Relaxed crystal structures

ScPdAs (P63mc), no spin, relaxed in r2SCAN:
{"group": "P6_3mc", "cell": {"a": 4.222, "c": 6.891}, "sites": [["Sc", "2a", 0, 0, 0.25], ["Pd", "2b", "1/3", "2/3", 0.4387], ["As", "2b", "1/3", "2/3", 0.0507]]}

UNiAs (P63/mmc), relaxed in r2SCAN:
{"group": "P6_3/mmc", "cell": {"a": 4.065, "c": 15.59}, "sites": [["U", "2a", 0, 0, 0], ["U", "2b", 0, 0, 0.25], ["Ni", "4f", "1/3", "2/3", 0.1537], ["As", "4f", "1/3", "2/3", 0.6196]]}
